Relaxed structures from a DFT study of a Si dangling bond (backed by three Si, a centre of the Pb family) near the interface of SiO2 on Si(111)

They can include metastable forms and reference structures, such as a clean host or a free molecule. Learned potentials proposed many of the starting structures, and made any amorphous part.

A periodic cell (H5O85Si182, charge -1), relaxed in r2SCAN:
272
Lattice="11.5491 0 0 0 13.3358 0 -0.2515 0.7446 30.4363" pbc="T T T"
Si 5.648 3.597 0.412
Si 9.511 3.609 0.572
Si 7.604 0.243 0.652
Si 11.436 0.286 0.7
Si 1.978 3.427 0.746
Si 0.029 6.895 0.739
Si 3.786 6.908 0.745
Si 1.861 10.278 0.727
Si 5.605 10.334 0.702
Si 9.575 10.261 0.675
Si 3.78 0.424 0.784
Si 7.584 6.827 0.854
Si 7.539 2.524 1.348
Si 7.582 9.15 1.349
Si 11.455 2.513 1.438
Si 1.856 12.53 1.433
Si 1.901 5.709 1.468
Si 5.657 5.685 1.522
Si 9.6 5.803 1.474
Si 3.756 9.136 1.52
Si 11.489 9.14 1.48
Si 5.669 12.533 1.491
Si 9.527 12.481 1.468
Si 3.933 2.567 1.684
Si 7.642 2.47 3.74
Si 7.612 9.156 3.75
Si 11.467 2.487 3.813
Si 1.878 5.765 3.835
Si 9.58 5.797 3.83
Si 11.476 9.14 3.833
Si 1.845 12.499 3.807
Si 5.689 12.505 3.847
Si 9.546 12.483 3.824
Si 5.682 5.811 3.858
Si 3.777 9.15 3.863
Si 3.794 2.486 3.978
Si 1.834 1.369 4.64
Si 9.542 1.374 4.6
Si 7.629 4.688 4.579
Si 11.489 4.693 4.635
Si 1.85 8.008 4.6
Si 5.71 8.039 4.615
Si 9.532 8.036 4.585
Si 3.761 11.383 4.624
Si 7.616 11.364 4.592
Si 11.474 11.372 4.601
Si 5.74 1.378 4.653
Si 3.787 4.708 4.705
Si 7.64 4.702 6.942
Si 1.838 1.358 7
Si 5.729 1.362 6.999
Si 9.556 1.365 6.963
Si 3.784 4.708 7.033
Si 11.487 4.699 6.985
Si 1.856 8.023 6.957
Si 5.714 8.048 6.974
Si 9.546 8.037 6.96
Si 3.772 11.377 6.986
Si 7.63 11.361 6.957
Si 11.474 11.37 6.961
Si 9.552 3.59 7.746
Si 1.84 10.246 7.745
Si 7.642 0.24 7.766
Si 11.46 0.245 7.782
Si 3.782 0.264 7.779
Si 1.851 3.586 7.782
Si 5.727 3.592 7.759
Si 3.784 6.936 7.769
Si 7.626 6.921 7.763
Si 11.477 6.928 7.753
Si 5.703 10.267 7.767
Si 9.553 10.258 7.761
Si 3.783 0.261 10.148
Si 1.856 3.589 10.13
Si 5.736 3.592 10.105
Si 9.557 3.597 10.097
Si -0.057 6.93 10.115
Si 3.787 6.928 10.118
Si 7.629 6.928 10.133
Si 1.836 10.239 10.102
Si 5.71 10.267 10.126
Si 9.559 10.262 10.13
Si 7.636 13.575 10.119
Si 11.457 13.577 10.142
Si -0.085 2.478 10.89
Si 3.804 2.51 10.892
Si 7.651 2.462 10.889
Si 1.867 5.812 10.915
Si 5.697 5.803 10.914
Si 9.568 5.822 10.887
Si -0.083 9.137 10.946
Si 3.771 9.152 10.882
Si 7.636 9.158 10.92
Si 1.843 12.456 10.887
Si 5.712 12.48 10.937
Si 9.531 12.473 10.964
Si -0.077 2.481 13.235
Si 3.821 2.537 13.241
Si 7.668 2.458 13.239
Si 9.587 5.827 13.236
Si 3.768 9.15 13.223
Si 1.836 12.439 13.233
Si 1.882 5.812 13.279
Si 5.694 5.793 13.276
Si -0.094 9.128 13.326
Si 7.644 9.164 13.285
Si 5.712 12.482 13.305
Si 9.508 12.481 13.341
Si 1.89 1.366 13.853
Si 7.669 4.691 13.945
Si 5.721 1.399 14.029
Si -0.05 4.698 14.033
Si 5.699 8.04 13.961
Si 3.771 11.354 14.034
Si 9.576 1.382 14.126
Si 1.871 8.031 14.062
Si 9.516 8.008 14.138
Si -0.115 11.367 14.077
Si 3.773 4.723 14.192
Si 7.593 11.35 14.201
Si 1.93 1.343 16.137
Si 7.699 4.657 16.26
Si 5.695 8.04 16.279
Si 5.718 1.411 16.373
Si -0.016 4.71 16.383
Si 1.886 8.035 16.419
Si 3.743 11.342 16.383
Si 11.377 11.36 16.437
Si 9.607 1.406 16.523
Si 9.48 7.944 16.536
Si 3.776 4.731 16.643
Si 7.552 11.33 16.629
Si 3.801 13.582 17.044
Si 1.769 10.274 17.11
Si 0.069 13.619 17.081
Si 1.816 3.449 17.166
Si 5.806 3.639 17.17
Si 7.451 6.789 17.173
Si -0.036 6.927 17.183
Si 7.609 13.644 17.189
Si 9.62 3.677 17.254
Si 3.855 7.049 17.326
Si 5.557 10.153 17.294
Si 9.495 10.158 17.326
H 3.755 13.618 18.524
O 1.525 2.994 18.746
O 6.917 6.468 18.728
O 1.654 10.315 18.745
O 0.542 13.786 18.665
O 7.418 0.54 18.815
O 6.151 3.869 18.779
O 9.736 3.91 18.896
O 4.135 7.44 18.932
O 5.239 9.851 18.909
O 9.563 9.936 18.976
Si 0.161 6.832 19.514
Si 1.194 1.632 19.565
Si 6.564 5.17 19.666
H 1.198 5.848 19.904
Si 4.535 8.726 19.876
O 10.242 6.29 20.049
O 0.593 8.296 20.127
O 7.978 11.669 20.074
Si 9.525 4.83 20.226
Si 1.611 9.569 20.169
Si 8.027 13.277 20.17
O 2.534 1.089 20.285
Si 8.905 10.382 20.384
O 9.539 13.79 20.361
O 7.931 4.902 20.486
O 3.136 9.19 20.546
O 0.121 1.92 20.732
O 5.307 5.376 20.677
O 7.988 9.244 21.067
O 5.531 8.495 21.154
O 1.112 10.659 21.242
O 10.046 10.746 21.447
O 7.198 13.772 21.429
Si 10.634 0.907 21.453
O 4.769 1.393 21.547
O 10.16 4.18 21.542
Si 3.171 1.465 21.714
Si -0.121 11.307 22.041
O -0.146 12.92 21.961
O 2.721 2.965 22.143
Si 6.71 9.173 22.064
Si 5.185 5.523 22.287
Si 6.03 0.884 22.409
O 1.374 6.833 22.606
O 6.312 10.651 22.598
O 10.002 1.797 22.658
O 6.631 6.118 22.676
O 3.93 6.454 22.75
Si 10.435 3.356 22.891
O 2.654 13.777 22.866
H 0.6 7.247 22.994
O 5.113 4.118 23.083
O 0.429 3.412 23.27
O 5.567 12.999 23.329
O 6.612 2.029 23.368
Si 1.997 3.39 23.538
O 7.089 8.424 23.47
Si 2.551 6.353 23.619
O 0 10.851 23.571
Si 6.044 11.578 23.895
Si 7.011 6.904 24.023
O 9.697 4.039 24.137
O 2.449 4.817 24.076
Si 5.991 3.283 24.154
Si 2.28 0.71 24.431
O 8.417 6.347 24.632
O 2.368 2.301 24.672
O 0.756 13.614 24.694
O 7.223 4.077 24.798
O 4.826 11.043 24.804
O 2.305 10.882 24.944
O 7.344 11.759 24.855
H 9.873 13.067 24.862
O 2.386 7.162 25.019
Si 0.724 10.588 24.981
Si 8.639 4.784 25.077
O 5.781 6.617 25.058
O 0.586 9.024 25.302
O 5.028 2.84 25.365
O 3.317 13.244 25.373
Si 3.554 11.656 25.595
Si 11.107 13.065 25.643
Si 1.482 7.946 26.108
O 0.028 11.558 26.068
Si 7.553 11.994 26.452
O 9.084 4.679 26.623
Si 5.724 6.257 26.65
O 7.54 13.562 26.829
Si 5.072 3.239 26.94
O 8.956 11.312 26.891
O 10.913 13.976 26.947
O 5.788 4.692 27.019
O 0.357 7.134 26.966
O 7.041 7.011 27.156
O 2.486 8.611 27.19
O 3.768 11.429 27.182
O 4.354 6.795 27.279
O 6.371 11.279 27.26
O 3.603 3.3 27.573
O 5.887 2.092 27.716
O 8.448 2.45 27.805
O 10.913 3.157 27.79
O 10.64 9.379 27.79
O 1.545 1.764 27.888
Si 9.405 3.731 27.904
Si 7.294 1.357 27.965
Si -0.051 1.666 28.041
Si 3.773 8.089 28.032
O 4.923 9.219 28.007
Si 5.034 10.828 28.007
O 9.474 7.057 28.08
Si 10.914 7.79 28.08
Si 9.315 10.276 28.083
O 8.069 9.241 28.206
Si 7.974 7.629 28.287
Si 2.668 2.615 28.69
O 9.23 4.456 29.34
O 7.324 0.725 29.445
O 11.077 1.088 29.487
O 0.015 7.618 29.537
O 3.378 7.718 29.535
O 9.46 11.099 29.459
O 5.078 11.338 29.524
O 3.473 1.532 29.598
O 1.936 3.775 29.573
O 7.286 7.246 29.673
H 1.623 10.975 29.67

A periodic cell (H5O85Si182, net moment 1 μB), relaxed in r2SCAN:
272
Lattice="11.5491 0 0 0 13.3358 0 -0.2515 0.7446 30.4363" pbc="T T T"
Si 7.611 0.195 0.635
Si 9.54 3.627 0.55
Si 11.439 0.285 0.683
Si 1.947 3.451 0.734
Si 0.026 6.901 0.723
Si 3.745 6.933 0.724
Si 1.85 10.275 0.709
Si 5.604 10.335 0.681
Si 9.587 10.264 0.66
Si 3.776 0.385 0.77
Si 7.613 6.852 0.829
Si 5.672 3.591 0.857
Si 7.588 9.167 1.333
Si 7.646 2.458 1.37
Si 11.451 2.507 1.437
Si 1.846 12.519 1.428
Si 1.891 5.717 1.477
Si 9.605 5.808 1.474
Si 11.489 9.137 1.477
Si 3.75 9.153 1.51
Si 5.671 12.524 1.496
Si 9.542 12.473 1.469
Si 5.653 5.814 1.554
Si 3.812 2.496 1.741
Si 7.615 9.158 3.74
Si 7.643 2.468 3.772
Si 11.466 2.492 3.814
Si 1.869 5.773 3.841
Si 9.582 5.803 3.83
Si 11.475 9.14 3.83
Si 1.844 12.496 3.804
Si 9.546 12.479 3.824
Si 5.68 5.821 3.895
Si 3.772 9.152 3.856
Si 5.688 12.497 3.851
Si 3.784 2.483 4.037
Si 9.551 1.366 4.609
Si 7.636 4.695 4.584
Si 11.485 4.694 4.642
Si 1.847 8.014 4.605
Si 9.531 8.041 4.586
Si 5.709 8.058 4.622
Si 3.757 11.382 4.626
Si 7.618 11.361 4.594
Si 11.474 11.37 4.604
Si 1.817 1.359 4.657
Si 5.739 1.366 4.663
Si 3.775 4.718 4.715
Si 7.638 4.704 6.949
Si 1.831 1.356 7.015
Si 5.727 1.361 7.01
Si 9.552 1.366 6.972
Si 3.78 4.711 7.044
Si 11.484 4.701 6.991
Si 1.853 8.025 6.961
Si 9.543 8.038 6.961
Si 5.712 8.051 6.981
Si 3.769 11.376 6.989
Si 7.629 11.359 6.96
Si 11.472 11.369 6.964
Si 1.837 10.247 7.75
Si 7.64 0.237 7.771
Si 11.454 0.241 7.789
Si 3.778 0.261 7.784
Si 1.847 3.586 7.787
Si 5.724 3.593 7.762
Si 9.55 3.591 7.751
Si 3.781 6.94 7.774
Si 7.624 6.924 7.766
Si 11.475 6.93 7.756
Si 5.701 10.27 7.77
Si 9.551 10.257 7.764
Si 1.853 3.589 10.135
Si 5.734 3.592 10.108
Si 9.554 3.597 10.102
Si -0.059 6.931 10.118
Si 3.784 6.929 10.122
Si 7.627 6.929 10.135
Si 1.834 10.239 10.106
Si 5.707 10.266 10.13
Si 9.557 10.261 10.133
Si 7.634 13.573 10.124
Si 11.453 13.576 10.148
Si 3.781 0.261 10.153
Si -0.088 2.478 10.892
Si 3.802 2.51 10.893
Si 7.649 2.461 10.891
Si 1.865 5.813 10.916
Si 5.695 5.803 10.915
Si 9.565 5.823 10.887
Si -0.086 9.137 10.948
Si 3.769 9.153 10.884
Si 7.634 9.159 10.921
Si 1.84 12.455 10.889
Si 5.709 12.479 10.939
Si 9.528 12.471 10.968
Si -0.08 2.48 13.236
Si 3.82 2.536 13.241
Si 7.667 2.457 13.24
Si 9.585 5.827 13.236
Si 3.766 9.15 13.226
Si 1.834 12.439 13.236
Si 1.881 5.811 13.28
Si 5.692 5.792 13.277
Si -0.096 9.127 13.328
Si 7.642 9.163 13.286
Si 5.71 12.481 13.307
Si 9.505 12.48 13.344
Si 1.888 1.365 13.851
Si 7.667 4.691 13.943
Si 5.719 1.397 14.027
Si -0.053 4.698 14.03
Si 5.697 8.039 13.959
Si 3.769 11.353 14.035
Si 9.574 1.381 14.127
Si 1.869 8.03 14.062
Si 9.513 8.008 14.138
Si -0.117 11.366 14.078
Si 3.772 4.723 14.191
Si 7.591 11.349 14.202
Si 1.93 1.342 16.135
Si 7.698 4.655 16.258
Si 5.693 8.038 16.278
Si 5.716 1.408 16.37
Si -0.018 4.711 16.38
Si 1.884 8.034 16.418
Si 3.741 11.34 16.383
Si 11.377 11.358 16.437
Si 9.606 1.403 16.523
Si 9.477 7.942 16.535
Si 3.775 4.729 16.64
Si 7.549 11.328 16.629
Si 3.799 13.581 17.041
Si 1.768 10.272 17.11
Si 0.069 13.618 17.079
Si 1.815 3.45 17.16
Si 5.805 3.636 17.164
Si 7.45 6.786 17.17
Si -0.039 6.926 17.18
Si 7.607 13.643 17.187
Si 9.619 3.675 17.251
Si 3.853 7.045 17.321
Si 5.555 10.151 17.292
Si 9.493 10.158 17.321
H 3.754 13.617 18.521
O 1.521 2.998 18.739
O 6.916 6.463 18.724
O 1.655 10.311 18.744
O 0.545 13.787 18.66
O 7.415 0.539 18.812
O 6.153 3.864 18.773
O 9.738 3.906 18.891
O 4.134 7.433 18.927
O 5.238 9.845 18.906
O 9.562 9.939 18.97
Si 0.16 6.827 19.511
Si 1.195 1.636 19.558
Si 6.566 5.164 19.66
H 1.197 5.842 19.896
Si 4.533 8.719 19.871
O 10.241 6.287 20.045
O 0.592 8.291 20.123
O 7.972 11.669 20.075
Si 9.526 4.827 20.222
Si 1.611 9.563 20.167
Si 8.027 13.277 20.167
O 2.539 1.099 20.275
Si 8.902 10.382 20.379
O 9.543 13.786 20.35
O 7.932 4.896 20.481
O 3.136 9.183 20.544
O 0.123 1.92 20.728
O 5.307 5.365 20.671
O 5.532 8.481 21.147
O 7.989 9.239 21.059
O 1.112 10.65 21.243
Si 10.637 0.903 21.443
O 10.043 10.747 21.442
O 7.207 13.781 21.429
O 4.776 1.403 21.542
O 10.161 4.178 21.539
Si 3.177 1.474 21.702
Si -0.122 11.305 22.032
O -0.14 12.918 21.951
O 2.723 2.971 22.138
Si 6.71 9.163 22.053
Si 5.185 5.513 22.279
Si 6.03 0.881 22.403
O 10.003 1.79 22.65
O 1.379 6.827 22.59
O 6.307 10.638 22.59
O 6.634 6.103 22.67
O 3.933 6.447 22.746
Si 10.438 3.348 22.883
O 2.661 13.782 22.853
H 0.596 7.235 22.966
O 5.113 4.111 23.083
O 0.43 3.405 23.272
O 5.56 12.988 23.311
O 6.604 2.013 23.386
Si 1.998 3.391 23.534
O 7.092 8.415 23.46
Si 2.551 6.351 23.607
O -0.009 10.857 23.566
Si 6.038 11.57 23.88
Si 7.016 6.896 24.009
O 9.696 4.024 24.134
O 2.445 4.818 24.078
Si 5.991 3.28 24.152
Si 2.285 0.712 24.416
O 8.419 6.339 24.628
O 2.377 2.301 24.667
O 0.76 13.615 24.679
O 7.221 4.071 24.806
O 4.825 11.038 24.799
O 7.338 11.754 24.843
O 2.3 10.879 24.937
H 9.87 13.08 24.86
O 5.785 6.607 25.048
O 2.386 7.167 25.006
Si 0.717 10.591 24.971
Si 8.641 4.775 25.066
O 0.575 9.028 25.299
O 5.031 2.856 25.379
O 3.317 13.243 25.363
Si 3.55 11.655 25.58
Si 11.113 13.071 25.627
Si 1.479 7.949 26.09
O 0.025 11.565 26.062
Si 7.545 11.987 26.437
O 9.083 4.67 26.617
Si 5.732 6.272 26.639
O 7.523 13.558 26.816
Si 5.096 3.26 26.944
O 8.948 11.31 26.886
O 10.932 13.988 26.934
O 0.359 7.133 26.957
O 5.811 4.714 27.053
O 7.038 7.051 27.141
O 2.481 8.614 27.178
O 3.762 11.429 27.171
O 4.36 6.802 27.273
O 6.37 11.267 27.253
O 3.636 3.332 27.605
O 5.917 2.129 27.742
O 8.484 2.424 27.814
O 10.934 3.17 27.795
O 10.64 9.381 27.785
O 1.563 1.775 27.895
Si 9.419 3.725 27.889
Si 7.309 1.352 27.954
Si -0.037 1.672 28.028
Si 3.764 8.093 28.018
O 4.91 9.225 28.034
Si 5.027 10.834 27.996
O 9.473 7.06 28.072
Si 10.914 7.792 28.065
Si 9.32 10.285 28.079
O 8.078 9.251 28.247
Si 7.976 7.638 28.28
Si 2.681 2.63 28.689
O 9.227 4.455 29.327
O 9.482 11.12 29.45
O 7.329 14.042 29.433
O 11.088 1.09 29.475
O 0.014 7.614 29.526
O 3.36 7.697 29.519
O 5.074 11.364 29.512
O 3.5 1.563 29.605
O 1.964 3.8 29.576
O 7.284 7.221 29.662
H 1.615 10.976 29.652

A periodic cell (H5O85Si182, charge +1), relaxed in r2SCAN:
272
Lattice="11.5491 0 0 0 13.3358 0 -0.2515 0.7446 30.4363" pbc="T T T"
Si 9.564 3.646 0.534
Si 7.607 0.161 0.626
Si 9.594 10.264 0.644
Si 11.44 0.281 0.665
Si 1.939 3.473 0.725
Si 0.029 6.908 0.709
Si 3.718 6.938 0.713
Si 1.851 10.273 0.69
Si 5.607 10.332 0.66
Si 3.784 0.363 0.76
Si 7.637 6.86 0.819
Si 5.707 3.59 1.222
Si 7.593 9.173 1.322
Si 7.697 2.428 1.364
Si 11.456 2.501 1.429
Si 1.843 12.514 1.418
Si 1.882 5.722 1.488
Si 9.616 5.814 1.476
Si 11.491 9.141 1.471
Si 3.752 9.158 1.498
Si 5.671 12.511 1.502
Si 9.549 12.469 1.465
Si 5.658 5.87 1.57
Si 3.765 2.462 1.766
Si 7.618 9.159 3.729
Si 7.622 2.48 3.802
Si 11.462 2.499 3.807
Si 1.861 5.781 3.848
Si 9.588 5.808 3.83
Si 11.473 9.142 3.823
Si 3.766 9.154 3.845
Si 1.842 12.492 3.795
Si 9.543 12.474 3.818
Si 5.681 5.818 3.936
Si 5.687 12.49 3.853
Si 3.781 2.488 4.081
Si 9.553 1.361 4.601
Si 7.645 4.705 4.601
Si 11.482 4.695 4.649
Si 1.844 8.022 4.608
Si 9.53 8.045 4.587
Si 5.708 8.074 4.619
Si 3.752 11.382 4.627
Si 7.617 11.359 4.597
Si 11.472 11.37 4.603
Si 1.801 1.353 4.656
Si 5.732 1.353 4.678
Si 3.763 4.726 4.731
Si 1.831 1.36 7.019
Si 5.723 1.359 7.026
Si 9.542 1.372 6.97
Si 7.638 4.707 6.967
Si 11.482 4.702 6.997
Si 1.85 8.029 6.963
Si 5.71 8.048 6.983
Si 9.543 8.04 6.962
Si 3.765 11.374 6.989
Si 7.629 11.357 6.961
Si 11.47 11.369 6.962
Si 3.776 4.714 7.062
Si 7.639 0.234 7.774
Si 11.449 0.242 7.782
Si 3.773 0.258 7.789
Si 1.842 3.587 7.794
Si 5.722 3.594 7.768
Si 9.55 3.592 7.758
Si 3.778 6.946 7.779
Si 7.625 6.929 7.771
Si 11.473 6.933 7.759
Si 1.834 10.249 7.753
Si 5.699 10.271 7.769
Si 9.55 10.258 7.767
Si 1.851 3.59 10.142
Si 5.732 3.593 10.115
Si 9.552 3.597 10.108
Si -0.061 6.933 10.12
Si 3.783 6.931 10.128
Si 7.625 6.931 10.14
Si 1.831 10.24 10.109
Si 5.705 10.264 10.13
Si 9.556 10.262 10.135
Si 7.633 13.573 10.128
Si 11.45 13.58 10.146
Si 3.777 0.261 10.157
Si -0.09 2.478 10.895
Si 3.8 2.51 10.896
Si 7.647 2.461 10.893
Si 1.862 5.814 10.918
Si 5.694 5.805 10.917
Si 9.564 5.824 10.889
Si 3.766 9.155 10.887
Si 7.633 9.161 10.923
Si 1.836 12.456 10.888
Si 5.707 12.478 10.938
Si -0.088 9.138 10.951
Si 9.527 12.472 10.969
Si -0.081 2.48 13.24
Si 3.818 2.537 13.244
Si 7.665 2.457 13.243
Si 9.584 5.828 13.237
Si 3.764 9.15 13.228
Si 1.83 12.44 13.236
Si 1.879 5.812 13.282
Si 5.69 5.792 13.279
Si -0.098 9.128 13.33
Si 7.64 9.164 13.288
Si 5.708 12.48 13.307
Si 9.505 12.481 13.346
Si 1.887 1.366 13.851
Si 7.666 4.691 13.942
Si 5.717 1.397 14.027
Si -0.055 4.699 14.03
Si 5.696 8.04 13.959
Si 3.767 11.355 14.034
Si 9.573 1.381 14.128
Si 1.867 8.031 14.062
Si 9.512 8.008 14.138
Si 11.431 11.367 14.079
Si 3.77 4.723 14.191
Si 7.589 11.35 14.202
Si 1.929 1.343 16.135
Si 7.697 4.655 16.256
Si 5.692 8.038 16.276
Si 5.715 1.407 16.37
Si -0.02 4.712 16.378
Si 1.882 8.034 16.418
Si 3.738 11.341 16.382
Si 11.375 11.359 16.437
Si 9.605 1.403 16.523
Si 9.476 7.942 16.535
Si 3.774 4.729 16.639
Si 7.548 11.329 16.629
Si 3.798 13.581 17.04
Si 1.766 10.272 17.11
Si 0.069 13.619 17.078
Si 1.813 3.451 17.157
Si 5.804 3.635 17.162
Si 9.619 3.675 17.249
Si 7.449 6.786 17.167
Si -0.04 6.926 17.178
Si 7.606 13.644 17.187
Si 3.851 7.045 17.318
Si 5.554 10.151 17.29
Si 9.492 10.158 17.318
H 3.752 13.617 18.52
O 1.517 3.002 18.734
O 6.916 6.462 18.72
O 1.652 10.311 18.743
O 0.547 13.79 18.658
O 7.415 0.542 18.81
O 6.154 3.863 18.768
O 9.737 3.906 18.887
O 4.133 7.431 18.922
O 5.236 9.843 18.902
O 9.564 9.937 18.964
Si 0.161 6.826 19.51
Si 1.196 1.64 19.556
Si 6.566 5.162 19.657
H 1.198 5.839 19.89
Si 4.532 8.717 19.867
O 10.241 6.286 20.042
O 0.592 8.289 20.121
O 7.974 11.669 20.065
Si 9.526 4.827 20.219
Si 1.611 9.561 20.166
Si 8.03 13.277 20.163
O 2.545 1.108 20.268
O 9.545 13.786 20.346
Si 8.902 10.382 20.372
O 7.932 4.895 20.478
O 3.137 9.181 20.54
O 0.126 1.921 20.727
O 5.306 5.363 20.667
O 5.532 8.476 21.141
O 7.988 9.24 21.05
O 1.113 10.646 21.244
Si 10.639 0.902 21.439
O 10.042 10.747 21.436
O 7.21 13.776 21.428
O 4.781 1.409 21.537
O 10.163 4.178 21.536
Si 3.182 1.48 21.695
O -0.138 12.916 21.948
Si 6.71 9.162 22.043
Si -0.123 11.304 22.027
O 2.727 2.975 22.138
Si 5.186 5.512 22.274
Si 6.033 0.881 22.398
O 10.007 1.788 22.648
O 1.38 6.817 22.582
O 6.302 10.636 22.58
O 6.636 6.098 22.666
O 3.936 6.446 22.745
O 2.667 13.784 22.845
Si 10.442 3.346 22.877
H 0.586 7.209 22.951
O 5.114 4.11 23.081
O 0.432 3.409 23.273
O 5.557 12.989 23.307
O 6.608 2.01 23.385
Si 2.001 3.393 23.532
O 7.094 8.416 23.452
Si 2.551 6.348 23.602
O -0.016 10.856 23.564
Si 6.033 11.568 23.868
Si 7.02 6.898 23.999
Si 5.995 3.279 24.144
O 9.697 4.02 24.13
O 2.449 4.818 24.084
Si 2.287 0.712 24.404
O 8.42 6.339 24.626
O 2.377 2.3 24.666
O 0.761 13.614 24.664
O 7.22 4.07 24.809
O 4.823 11.037 24.793
O 7.334 11.749 24.835
O 2.296 10.872 24.934
H 9.866 13.085 24.856
O 5.79 6.61 25.042
O 2.385 7.171 25
Si 0.712 10.591 24.966
Si 8.642 4.774 25.055
O 0.566 9.03 25.305
O 5.037 2.857 25.378
O 3.312 13.241 25.358
Si 3.546 11.652 25.568
Si 11.115 13.073 25.612
Si 1.474 7.948 26.081
O 0.023 11.569 26.058
Si 7.539 11.976 26.425
O 9.083 4.666 26.612
Si 5.737 6.278 26.628
O 7.514 13.546 26.816
O 10.944 0.661 26.92
Si 5.108 3.267 26.935
O 8.942 11.299 26.879
O 0.356 7.126 26.951
O 5.818 4.722 27.06
O 7.036 7.064 27.141
O 2.472 8.607 27.182
O 6.371 11.248 27.247
O 3.759 11.426 27.163
O 4.364 6.804 27.268
O 3.652 3.341 27.612
O 5.933 2.146 27.749
O 8.505 2.407 27.814
O 10.946 3.177 27.8
O 10.64 9.376 27.787
Si 7.315 1.348 27.942
O 1.571 1.777 27.912
Si 9.425 3.719 27.875
Si -0.033 1.674 28.018
Si 3.758 8.088 28.012
Si 5.021 10.834 27.986
O 9.473 7.054 28.082
Si 10.915 7.786 28.055
O 4.896 9.226 28.062
Si 9.322 10.283 28.074
Si 7.977 7.637 28.281
O 8.083 9.249 28.276
Si 2.692 2.637 28.685
O 9.221 4.447 29.32
O 9.493 11.131 29.44
O 7.33 14.041 29.429
O 11.083 1.087 29.463
O 0.022 7.606 29.519
O 3.358 7.666 29.514
O 5.075 11.384 29.5
O 3.524 1.584 29.612
O 1.992 3.813 29.582
H 1.614 10.975 29.634
O 7.28 7.204 29.663
